Relaxed structures from a DFT study of an O vacancy in amorphous In-Ga-Zn oxide (In:Ga:Zn = 10:1:1)

They can include metastable forms and reference structures, such as a clean host or a free molecule. Learned potentials proposed many of the starting structures, and made any amorphous part.

A periodic cell (Ga6In60O104Zn6), relaxed in r2SCAN:
176
Lattice="13.3438 0 0 0 13.3438 0 0 0 13.3438" pbc="T T T"
O 6.004 0.933 0.213
O 3.315 1.629 0.192
In 8.29 7.029 0.187
In 11.89 1.508 0.264
O 0.393 2.562 0.341
O 4.196 5.94 0.289
O 6.481 9.149 0.371
O 9.289 8.984 0.521
Ga 11.15 9.282 0.464
In 3.384 3.873 0.555
O 6.942 5.456 0.555
O 4.115 11.8 0.73
O 8.068 12.137 0.701
O 1.21 10.669 0.788
O 11.463 11.1 0.856
O 12.827 5.111 1.09
In 6.637 2.955 1.164
Ga 1.764 8.941 1.248
O 10.701 2.881 1.31
In 5.229 10.252 1.612
O 3.536 9.02 1.703
In 9.936 12.486 1.677
In 4.736 0.203 1.792
In 11.138 6.056 1.759
O 11.675 8.141 1.778
Zn 0.262 3.571 1.941
In 5.335 5.851 2.019
In 13.23 11.708 2.033
O 11.96 0.143 2.069
O 4.999 3.775 2.135
O 2.142 4.208 2.284
O 9.081 6.855 2.266
In 9.342 8.847 2.85
O 6.281 1.315 2.894
O 1.313 8.167 2.901
O 5.822 11.907 2.928
O 3.242 0.994 3.021
O 7.884 3.558 3.02
O 9.436 10.908 3.008
O 9.184 0.5 3.09
In 9.733 2.533 3.075
O 3.797 6.459 3.344
O 10.489 4.72 3.387
In 1.684 6.025 3.362
O 6.636 6.28 3.57
O 12.531 10.439 3.574
O 0.234 2.717 3.681
O 5.439 9.137 3.656
O 0.727 12.745 3.73
O 12.969 6.131 3.762
In 12.716 8.309 3.786
In 3.278 8.753 3.791
In 2.566 2.861 3.892
In 8.541 5.443 3.855
In 7.422 13.099 3.885
In 12.476 0.824 4.017
O 3.093 10.803 4.338
In 6.306 2.808 4.387
O 10.722 8.338 4.397
Zn 10.682 10.981 4.441
In 12.227 4.232 4.485
Ga 6.481 7.865 4.483
In 2.713 13.007 4.502
O 11.096 2.299 4.733
O 8.084 8.713 4.673
In 5.259 10.976 4.789
O 4.407 3.501 4.881
O 2.006 4.812 5.172
O 11.708 12.525 5.255
In 4.021 5.738 5.375
O 2.763 7.507 5.371
In 0.133 11.23 5.379
O 7.226 1.167 5.592
O 2.38 1.67 5.636
O 7.1 11.755 5.572
O 0.243 9.093 5.718
O 4.44 12.74 5.74
O 7.471 3.919 5.838
O 8.921 6.26 5.778
Ga 9.503 8.132 5.788
O 5.72 7.11 5.984
O 9.896 10.375 6.152
O 1.639 12.376 6.313
O 12.381 4.603 6.487
O 4.71 9.98 6.572
Zn 0.882 5.223 6.755
In 8.476 2.251 6.946
In 3.774 2.833 6.865
In 11.633 2 7.031
In 6.94 5.6 6.966
In 1.894 8.283 6.999
In 0.993 0.961 7.147
In 5.995 13.305 7.05
O 9.97 0.656 7.181
O 4.644 4.818 7.186
In 8.056 10.66 7.174
In 3.309 11.4 7.185
In 10.778 12.103 7.231
In 10.502 5.529 7.319
O 10.527 7.707 7.268
In 12.247 8.774 7.39
O 12.535 10.963 7.418
O 10.164 3.422 7.561
O 0.279 7.099 7.61
O 5.416 1.881 7.657
In 5.426 8.505 7.809
O 7.577 8.771 7.862
O 1.993 10.045 8.211
O 3.463 7.697 8.282
O 2.47 1.99 8.351
O 7.038 12.04 8.409
O 1.899 5.042 8.463
O 8.558 5.608 8.458
O 4.376 12.573 8.518
O 6.104 6.655 8.683
O 9.648 11.074 8.766
O 7.814 2.593 8.889
In 4.046 5.82 9.018
O 1.161 12.955 9.006
O 12.034 1.761 9.193
O 11.539 5.536 9.158
In 0.321 10.995 9.279
In 5.771 2.724 9.547
In 0.257 6.085 9.509
In 7.914 7.406 9.533
O 12.476 9.118 9.493
Ga 8.334 4.181 9.646
O 4.932 9.619 9.627
In 3.074 0.307 9.792
O 4.078 3.957 9.941
In 2.095 3.416 9.959
In 11.484 3.561 9.956
In 2.936 9.08 9.983
Zn 8.549 12.06 10
In 5.635 11.716 10.136
In 10.573 9.724 10.207
O 12.094 12.073 10.251
In 13.185 0.58 10.408
O 0.19 4.087 10.404
O 9.688 7.873 10.448
O 6.746 4.349 10.515
O 1.674 7.4 10.496
O 4.806 1.251 10.635
O 9.694 4.42 10.828
O 1.707 1.535 10.964
Zn 10.724 6.33 10.985
O 4.48 6.722 10.996
O 1.356 10.245 11.033
O 7.326 13.105 10.954
O 3.72 12.093 11.106
O 6.895 10.305 11.162
O 12.606 6.463 11.499
O 9.626 11.073 11.544
O 7.182 7.201 11.639
In 0.147 8.462 11.576
In 5.612 8.689 11.646
In 5.795 5.377 12.039
O 11.605 3.077 12.061
O 3.606 9.086 12.116
O 11.786 9.49 12.117
In 11.473 11.948 12.225
In 2.793 6.772 12.308
Ga 4.774 1.652 12.381
O 2.098 4.692 12.354
O 13.15 0.074 12.52
In 13.313 4.531 12.497
In 2.793 11.023 12.607
O 5.19 3.433 12.738
In 8 0.458 12.757
Zn 1.548 1.272 12.895
In 9.787 3.781 12.912
In 8.037 10.444 12.873
O 10.252 0.204 13.06
O 8.185 2.519 13.189
O 10.053 5.863 13.18
O 1.242 7.808 13.289

A periodic cell (Ga6In60O104Zn6), relaxed in HSE06:
176
Lattice="13.3438 0 0 0 13.3438 0 0 0 13.3438" pbc="T T T"
O 5.982 0.949 0.232
O 3.292 1.688 0.182
In 8.303 7.043 0.166
In 11.878 1.514 0.26
O 0.363 2.568 0.347
O 4.207 5.962 0.307
O 6.468 9.199 0.367
Ga 11.14 9.297 0.447
O 6.943 5.513 0.546
O 9.28 8.987 0.495
In 3.398 3.904 0.569
O 4.121 11.803 0.738
O 8.077 12.15 0.683
O 1.234 10.686 0.805
O 11.474 11.111 0.825
O 12.813 5.114 1.093
In 6.627 2.931 1.187
O 10.658 2.85 1.297
Ga 1.78 8.956 1.262
In 5.226 10.263 1.628
In 11.137 6.07 1.729
O 3.548 9.029 1.725
In 9.933 12.49 1.666
In 4.75 0.186 1.813
O 11.653 8.155 1.772
Zn 0.293 3.586 1.937
In 5.344 5.859 2.024
In 13.226 11.701 2.038
O 11.96 0.133 2.067
O 5.021 3.795 2.13
O 9.097 6.872 2.246
O 2.165 4.205 2.311
In 9.384 8.841 2.842
O 6.28 1.321 2.921
O 1.33 8.164 2.905
O 5.828 11.909 2.941
O 3.261 0.974 3.032
O 9.485 10.884 2.969
O 9.162 0.478 3.089
In 9.734 2.505 3.071
O 7.899 3.543 3.057
O 10.506 4.732 3.344
In 1.705 6.021 3.382
O 3.811 6.452 3.368
O 6.664 6.29 3.545
O 12.552 10.434 3.577
O 0.235 2.73 3.681
O 5.454 9.136 3.68
O 0.732 12.746 3.72
In 8.561 5.447 3.795
O 13.004 6.135 3.773
In 12.738 8.306 3.784
In 3.293 8.754 3.8
In 2.578 2.843 3.893
In 7.411 13.105 3.913
In 12.493 0.828 4.002
O 3.126 10.807 4.307
In 6.318 2.8 4.42
O 10.75 8.342 4.392
Zn 10.68 11.006 4.44
In 12.215 4.235 4.463
Ga 6.497 7.854 4.482
In 2.716 12.984 4.496
O 11.104 2.292 4.694
O 8.121 8.666 4.668
In 5.258 10.972 4.804
O 4.412 3.479 4.882
O 2.023 4.826 5.185
O 11.733 12.541 5.252
In 4.013 5.743 5.391
O 2.788 7.533 5.389
In 0.118 11.23 5.386
O 7.224 1.152 5.623
O 2.381 1.659 5.625
O 7.09 11.742 5.571
O 8.952 6.184 5.74
Ga 9.526 8.02 5.736
O 0.238 9.095 5.728
O 4.432 12.725 5.761
O 7.421 3.879 5.905
O 5.742 7.085 5.978
O 9.884 10.462 6.149
O 1.644 12.355 6.301
O 12.36 4.636 6.448
O 4.688 9.971 6.58
Zn 0.86 5.231 6.744
In 3.781 2.817 6.851
In 11.63 1.975 7.043
In 8.47 2.238 6.974
In 6.921 5.576 6.973
In 1.891 8.281 7.008
In 0.996 0.941 7.125
In 5.98 13.294 7.064
O 9.979 0.648 7.199
O 4.613 4.811 7.186
O 10.537 7.682 7.23
In 8.065 10.655 7.179
In 3.304 11.395 7.197
In 10.779 12.099 7.233
In 10.506 5.495 7.323
In 12.241 8.769 7.39
O 12.529 10.96 7.418
O 10.164 3.401 7.516
O 0.282 7.117 7.632
O 5.391 1.858 7.68
In 5.409 8.502 7.813
O 7.538 8.796 7.891
O 1.998 10.033 8.214
O 2.464 1.969 8.318
O 3.457 7.681 8.291
O 7.024 12.031 8.403
O 1.863 5.037 8.457
O 8.548 5.604 8.45
O 4.364 12.557 8.534
O 6.097 6.649 8.67
O 9.649 11.068 8.775
O 7.791 2.602 8.898
In 4.05 5.816 9.027
O 1.169 12.938 9.002
O 12.046 1.783 9.208
O 11.553 5.502 9.152
In 0.32 10.981 9.277
In 0.264 6.085 9.518
In 7.901 7.41 9.516
O 12.459 9.13 9.479
In 5.748 2.729 9.552
O 4.921 9.603 9.637
Ga 8.314 4.187 9.653
In 3.077 0.298 9.801
In 2.067 3.39 9.879
O 4.039 3.946 9.911
In 11.506 3.562 9.996
In 2.933 9.066 9.99
Zn 8.54 12.052 10.005
In 5.627 11.702 10.133
In 10.572 9.722 10.214
O 12.109 12.063 10.256
In 13.187 0.563 10.383
O 0.213 4.096 10.436
O 9.686 7.869 10.4
O 6.718 4.362 10.508
O 1.674 7.399 10.511
O 4.785 1.277 10.653
O 9.686 4.399 10.819
O 1.7 1.533 10.926
Zn 10.726 6.333 10.949
O 4.473 6.705 11.01
O 1.365 10.235 11.024
O 7.327 13.108 10.963
O 3.728 12.098 11.118
O 6.881 10.325 11.17
O 12.605 6.47 11.485
O 9.632 11.063 11.549
O 7.18 7.233 11.623
In 0.157 8.463 11.582
In 5.614 8.706 11.655
O 11.598 3.112 12.082
In 5.804 5.393 12.053
O 3.618 9.093 12.116
O 11.786 9.461 12.106
In 11.455 11.979 12.213
In 2.797 6.775 12.325
Ga 4.759 1.685 12.397
O 2.08 4.741 12.444
O 13.113 0.11 12.485
In 13.316 4.553 12.512
In 2.814 11.017 12.609
O 5.198 3.457 12.75
In 7.982 0.469 12.756
Zn 1.536 1.336 12.86
In 9.772 3.776 12.912
In 8.028 10.459 12.871
O 10.242 0.212 13.06
O 8.164 2.524 13.202
O 10.036 5.849 13.178
O 1.262 7.842 13.287

A periodic cell (Ga6In60O104Zn6), relaxed in r2SCAN:
176
Lattice="13.3438 0 0 0 13.3438 0 0 0 13.3438" pbc="T T T"
O 6.006 0.942 0.22
O 3.295 1.654 0.191
In 8.275 7.021 0.181
In 11.901 1.5 0.288
O 0.397 2.577 0.347
O 4.147 5.967 0.353
O 6.453 9.17 0.385
O 9.273 8.996 0.505
Ga 11.139 9.295 0.462
In 3.377 3.883 0.57
O 6.891 5.482 0.578
O 4.096 11.769 0.75
O 8.086 12.147 0.677
O 1.206 10.664 0.802
O 11.448 11.118 0.85
O 12.859 5.127 1.119
In 6.629 2.999 1.165
O 10.727 2.927 1.288
Ga 1.75 8.936 1.296
In 11.119 6.056 1.732
O 11.717 8.1 1.699
In 5.161 10.207 1.661
In 9.946 12.496 1.684
In 4.767 0.162 1.794
O 3.506 8.94 1.787
Zn 0.247 3.553 1.961
In 13.225 11.743 2.037
O 11.969 0.179 2.115
In 5.281 5.904 2.059
O 4.989 3.817 2.164
O 2.156 4.195 2.324
O 9.008 6.884 2.253
In 9.161 8.886 2.809
O 6.273 1.332 2.872
O 1.282 8.123 2.935
O 5.881 11.902 2.909
O 9.158 0.544 3.029
O 3.236 0.947 3
In 9.719 2.563 3.028
O 7.873 3.593 3.012
O 9.334 10.935 2.996
In 1.62 5.996 3.318
O 10.461 4.775 3.363
O 3.727 6.545 3.521
O 12.522 10.422 3.501
O 6.563 6.239 3.635
O 0.252 2.749 3.709
In 12.647 8.308 3.73
O 5.409 9.113 3.669
O 12.925 6.126 3.8
O 0.709 12.717 3.775
In 2.559 2.773 3.874
In 8.523 5.484 3.854
In 3.211 8.749 3.933
In 7.445 13.105 3.866
O 3.228 10.861 4.134
In 12.465 0.823 4.162
O 10.637 8.428 4.289
In 6.306 2.822 4.35
Zn 10.628 10.82 4.398
In 12.187 4.234 4.479
Ga 6.426 7.851 4.519
In 2.736 12.922 4.463
O 11.011 2.366 4.694
O 8.016 8.709 4.675
In 5.317 10.978 4.768
O 4.387 3.491 4.866
O 2.026 5.057 5.246
O 11.538 12.384 5.166
In 4.103 5.6 5.379
In 0.054 11.233 5.359
O 7.18 1.176 5.553
O 0.17 9.085 5.638
O 7.134 11.78 5.586
O 2.516 1.638 5.659
O 8.882 6.314 5.785
Ga 9.517 8.229 5.779
O 4.443 12.696 5.765
O 7.415 3.931 5.854
O 5.65 7.087 6.012
O 12.959 1.114 6.232
O 9.825 10.251 6.158
O 1.711 12.227 6.28
O 12.35 4.494 6.517
In 2.068 8.23 6.63
O 4.813 9.981 6.567
Zn 0.842 5.237 6.792
In 3.876 2.784 6.89
In 11.421 2.168 7
In 8.331 2.25 6.981
In 6.985 5.641 6.982
In 5.997 13.265 7.044
O 9.876 0.687 7.198
In 1.324 0.777 7.21
O 4.681 4.758 7.222
O 10.633 7.69 7.169
In 8.033 10.645 7.199
In 3.357 11.309 7.227
In 10.752 12.133 7.154
In 10.485 5.577 7.32
In 12.366 8.739 7.388
O 12.518 10.985 7.402
O 9.992 3.521 7.605
O 0.441 7.124 7.558
O 5.531 1.863 7.692
In 5.425 8.486 7.838
O 7.569 8.757 7.901
O 1.968 9.953 8.134
O 3.459 7.646 8.196
O 2.59 1.972 8.406
O 7.024 12.024 8.431
O 1.917 4.996 8.488
O 8.568 5.662 8.494
O 4.362 12.56 8.543
O 6.098 6.637 8.706
O 9.661 11.124 8.73
O 12.22 1.869 9.031
O 7.838 2.575 8.972
In 4.044 5.807 9.019
O 1.209 12.934 9.026
O 11.604 5.56 9.118
In 0.328 10.978 9.238
In 0.309 6.112 9.493
O 12.477 9.112 9.485
In 5.807 2.736 9.603
Ga 8.379 4.196 9.642
In 7.89 7.423 9.584
O 4.88 9.61 9.622
In 3.111 0.29 9.873
In 11.563 3.586 9.949
In 2.886 9.035 9.903
In 2.124 3.42 9.992
O 4.114 3.967 9.99
Zn 8.567 12.105 9.976
In 10.573 9.747 10.172
In 5.643 11.696 10.15
O 12.114 12.102 10.23
In 13.177 0.602 10.373
O 0.227 4.126 10.442
O 9.7 7.891 10.43
O 1.675 7.394 10.519
O 6.808 4.36 10.563
O 4.827 1.264 10.668
O 9.763 4.444 10.799
Zn 10.752 6.356 10.932
O 1.699 1.537 10.96
O 4.474 6.716 11.019
O 1.358 10.244 10.997
O 7.325 13.088 10.97
O 6.884 10.26 11.145
O 3.757 12.094 11.165
O 12.607 6.478 11.502
O 9.618 11.087 11.51
In 0.138 8.477 11.594
O 7.169 7.213 11.656
In 5.574 8.688 11.674
O 11.626 3.031 12.027
In 5.789 5.382 12.047
O 3.569 9.061 12.116
O 11.778 9.526 12.108
In 11.468 11.954 12.208
In 2.788 6.806 12.337
Ga 4.77 1.664 12.411
O 2.112 4.709 12.375
O 13.152 0.09 12.498
In 13.327 4.553 12.52
In 2.777 10.992 12.611
In 8.003 0.474 12.763
O 5.19 3.449 12.764
Zn 1.534 1.271 12.894
In 9.808 3.766 12.871
In 8.016 10.459 12.857
O 10.264 0.218 13.055
O 8.186 2.537 13.194
O 10.031 5.844 13.191
O 1.222 7.827 13.309

A periodic cell (Ga6In60O104Zn6), relaxed in HSE06:
176
Lattice="13.3438 0 0 0 13.3438 0 0 0 13.3438" pbc="T T T"
O 5.982 0.96 0.229
O 3.268 1.725 0.17
In 8.291 7.027 0.165
In 11.889 1.505 0.292
O 0.367 2.58 0.359
O 4.165 5.993 0.369
O 6.443 9.204 0.386
O 9.266 8.993 0.484
Ga 11.132 9.305 0.452
In 3.388 3.921 0.582
O 6.896 5.528 0.563
O 8.095 12.158 0.665
O 1.235 10.687 0.823
O 11.459 11.127 0.824
O 4.119 11.762 0.755
O 12.829 5.122 1.114
In 6.624 2.985 1.173
O 10.683 2.894 1.282
Ga 1.762 8.953 1.315
In 11.114 6.061 1.719
O 11.683 8.111 1.706
In 5.161 10.205 1.681
In 9.944 12.496 1.682
In 4.795 0.138 1.805
O 3.511 8.955 1.819
Zn 0.277 3.575 1.959
In 13.221 11.738 2.045
O 11.971 0.167 2.121
In 5.298 5.91 2.06
O 5.016 3.833 2.159
O 9.028 6.885 2.238
O 2.179 4.198 2.356
In 9.208 8.865 2.804
O 6.271 1.341 2.888
O 1.294 8.119 2.941
O 5.895 11.906 2.928
O 9.141 0.523 3.038
O 3.256 0.91 2.992
In 9.717 2.54 3.033
O 7.887 3.586 3.034
O 9.396 10.898 2.959
O 10.473 4.779 3.349
In 1.646 6.001 3.356
O 3.753 6.538 3.533
O 12.552 10.412 3.501
O 6.598 6.256 3.604
O 0.262 2.758 3.707
In 12.664 8.297 3.73
O 5.421 9.119 3.69
In 2.575 2.729 3.846
In 8.543 5.491 3.827
O 12.949 6.118 3.791
O 0.711 12.715 3.78
In 7.429 13.128 3.896
In 3.222 8.748 3.958
O 3.258 10.86 4.13
In 12.483 0.823 4.164
O 10.664 8.437 4.299
In 6.306 2.834 4.355
Zn 10.64 10.811 4.402
In 12.184 4.23 4.468
Ga 6.441 7.846 4.512
In 2.742 12.893 4.454
O 11.027 2.35 4.665
O 8.044 8.682 4.653
In 5.325 10.975 4.783
O 4.377 3.481 4.853
O 11.558 12.371 5.182
O 2.036 5.128 5.281
In 4.106 5.594 5.387
In 0.052 11.218 5.363
O 7.163 1.182 5.573
O 2.524 1.62 5.634
O 0.152 9.081 5.648
O 7.131 11.784 5.596
O 8.887 6.293 5.768
Ga 9.531 8.213 5.766
O 4.44 12.681 5.781
O 7.365 3.92 5.881
O 5.669 7.067 6
O 12.97 1.152 6.234
O 9.802 10.253 6.163
O 1.717 12.202 6.268
O 12.331 4.549 6.483
In 2.069 8.232 6.639
O 4.825 9.982 6.584
Zn 0.815 5.272 6.79
In 3.874 2.769 6.866
In 11.397 2.121 7.014
In 8.319 2.254 6.979
In 7.011 5.649 6.967
In 5.981 13.258 7.058
In 1.333 0.746 7.177
O 9.869 0.655 7.197
O 4.636 4.741 7.22
O 10.645 7.668 7.15
In 8.023 10.644 7.215
In 3.361 11.296 7.228
In 10.742 12.099 7.152
In 10.498 5.557 7.315
In 12.363 8.732 7.395
O 12.516 10.977 7.407
O 9.98 3.504 7.511
O 0.449 7.15 7.591
O 5.492 1.838 7.707
In 5.413 8.473 7.841
O 7.543 8.769 7.918
O 1.984 9.95 8.143
O 3.463 7.63 8.203
O 2.576 1.95 8.363
O 7.006 12.019 8.434
O 1.879 4.997 8.487
O 8.574 5.654 8.491
O 4.346 12.539 8.555
O 6.105 6.622 8.682
O 9.653 11.114 8.737
O 7.807 2.599 8.949
In 4.051 5.798 9.02
O 1.204 12.926 9.008
O 12.18 1.871 9.056
O 11.617 5.522 9.113
In 0.331 10.965 9.239
In 0.319 6.11 9.511
O 12.465 9.124 9.479
In 5.779 2.741 9.595
Ga 8.355 4.2 9.65
In 7.887 7.42 9.567
O 4.879 9.588 9.634
In 3.109 0.28 9.871
In 2.097 3.389 9.903
In 2.889 9.023 9.909
In 11.584 3.586 9.993
O 4.072 3.954 9.963
Zn 8.559 12.097 9.987
In 10.576 9.746 10.184
In 5.631 11.686 10.153
O 12.126 12.084 10.24
In 13.17 0.583 10.347
O 9.701 7.889 10.387
O 0.25 4.122 10.472
O 1.68 7.397 10.534
O 6.777 4.363 10.555
O 4.8 1.289 10.68
O 9.752 4.419 10.79
O 1.687 1.53 10.914
Zn 10.759 6.357 10.89
O 4.474 6.7 11.028
O 1.371 10.235 10.991
O 7.328 13.099 10.977
O 6.863 10.289 11.167
O 3.756 12.099 11.172
O 12.61 6.485 11.483
O 9.623 11.078 11.515
O 7.175 7.241 11.639
In 0.15 8.482 11.6
In 5.582 8.7 11.681
O 11.618 3.067 12.053
In 5.798 5.397 12.055
O 3.587 9.065 12.121
O 11.78 9.5 12.104
In 11.452 11.981 12.203
Ga 4.752 1.702 12.42
In 2.796 6.817 12.354
O 13.111 0.129 12.461
In 13.329 4.572 12.534
O 2.088 4.77 12.47
In 2.802 10.984 12.616
In 7.987 0.481 12.764
O 5.197 3.476 12.776
Zn 1.516 1.337 12.852
In 9.795 3.763 12.877
In 8.008 10.468 12.865
O 10.255 0.223 13.063
O 8.169 2.539 13.197
O 10.017 5.829 13.195
O 1.243 7.867 13.308
